Relaxed surfaces of RuIr2PdTe8 (P-1)

Miller indices refer to the conventional cell with roughly a = 6.5 Å, b = 6.5 Å, c = 6.5 Å, alpha = 90.1°, beta = 89.8°, gamma = 89.9°. A slab's termination, or an adsorbate's site, needn't be the most stable one. Unless it was free, the lattice is the bulk crystal's, which may come from another functional.

A (010) slab (4 Ir, 2 Pd, 2 Ru and 16 Te atoms), relaxed in RPBE with the first 16 atoms held:
24
Lattice="6.6039 0 0 -0.022 6.6186 0 0 0 26.0752" pbc="T T F"
Te 2.148 4.266 5.903
Te 5.532 5.652 5.87
Pd 3.127 6.605 6.926
Ir 6.479 3.454 7.021
Te 0.621 0.905 7.568
Te 4.003 2.594 7.559
Te 0.869 4.23 9.291
Te 4.197 5.786 9.353
Ru 0.025 0.033 10.15
Ir 3.316 3.342 10.15
Te 2.436 0.899 10.947
Te 5.764 2.454 11.009
Te 2.446 4.163 12.569
Te 5.833 5.79 12.566
Pd 3.34 0.05 13.453
Ir 0.027 3.359 13.453
Te 0.808 0.927 14.326
Te 4.18 2.558 14.289
Te 0.779 4.24 16.014
Te 4.089 5.834 16.184
Ru 6.566 0.143 16.596
Ir 3.259 3.317 16.597
Te 2.274 1.033 17.587
Te 5.599 2.447 17.565

A (010) slab (4 Ir, 2 Pd, 2 Ru and 16 Te atoms), relaxed in RPBE with the first 16 atoms held:
24
Lattice="6.6039 0 0 -0.022 6.6186 0 0 0 26.0752" pbc="T T F"
Te 2.285 1.036 5.971
Te 5.613 2.452 5.986
Ru 6.576 0.147 6.964
Ir 3.268 3.326 6.95
Te 4.1 5.84 7.379
Te 0.79 4.245 7.55
Te 0.825 0.928 9.236
Te 4.212 2.555 9.238
Pd 3.34 0.05 10.122
Ir 0.027 3.359 10.122
Te 2.446 4.163 11.007
Te 5.833 5.79 11.009
Te 2.436 0.899 12.628
Te 5.764 2.454 12.566
Ru 0.025 0.033 13.425
Ir 3.316 3.342 13.425
Te 0.831 4.225 14.201
Te 4.173 5.807 14.174
Te 0.617 0.916 15.991
Te 3.999 2.608 16.002
Ir 6.481 3.475 16.509
Pd 3.147 -0.001 16.619
Te 2.14 4.284 17.629
Te 5.528 5.663 17.676

A (010) slab with CO added as an adsorbate (1 C, 4 Ir, 1 O, 2 Pd, 2 Ru and 16 Te atoms), relaxed in RPBE with the first 16 atoms held:
26
Lattice="6.6039 0 0 -0.022 6.6186 0 0 0 26.0752" pbc="T T F"
Te 2.148 4.266 5.903
Te 5.532 5.652 5.87
Pd 3.127 6.605 6.926
Ir 6.479 3.454 7.021
Te 0.621 0.905 7.568
Te 4.003 2.594 7.559
Te 0.869 4.23 9.291
Te 4.197 5.786 9.353
Ru 0.025 0.033 10.15
Ir 3.316 3.342 10.15
Te 2.436 0.899 10.947
Te 5.764 2.454 11.009
Te 2.446 4.163 12.569
Te 5.833 5.79 12.566
Pd 3.34 0.05 13.453
Ir 0.027 3.359 13.453
Te 0.774 0.916 14.326
Te 4.193 2.55 14.273
Te 0.793 4.183 15.986
Te 4.04 5.837 16.112
Ir 3.27 3.317 16.586
Ru 6.535 0.07 16.822
Te 5.6 2.518 17.606
Te 2.355 1.054 17.66
C 6.271 6.099 18.579
O 6.144 5.755 19.685

A (010) slab with CO added as an adsorbate (1 C, 4 Ir, 1 O, 2 Pd, 2 Ru and 16 Te atoms), relaxed in RPBE with the first 16 atoms held:
26
Lattice="6.6039 0 0 -0.022 6.6186 0 0 0 26.0752" pbc="T T F"
Te 2.148 4.266 5.903
Te 5.532 5.652 5.87
Pd 3.127 6.605 6.926
Ir 6.479 3.454 7.021
Te 0.621 0.905 7.568
Te 4.003 2.594 7.559
Te 0.869 4.23 9.291
Te 4.197 5.786 9.353
Ru 0.025 0.033 10.15
Ir 3.316 3.342 10.15
Te 2.436 0.899 10.947
Te 5.764 2.454 11.009
Te 2.446 4.163 12.569
Te 5.833 5.79 12.566
Pd 3.34 0.05 13.453
Ir 0.027 3.359 13.453
Te 0.843 0.925 14.298
Te 4.187 2.582 14.33
Te 0.795 4.239 15.973
Te 4.192 5.879 16.047
Ru 0.039 0.118 16.584
Ir 3.333 3.39 16.83
Te 2.351 0.884 17.615
Te 5.761 2.364 17.66
C 2.989 3.932 18.584
O 2.81 4.257 19.684
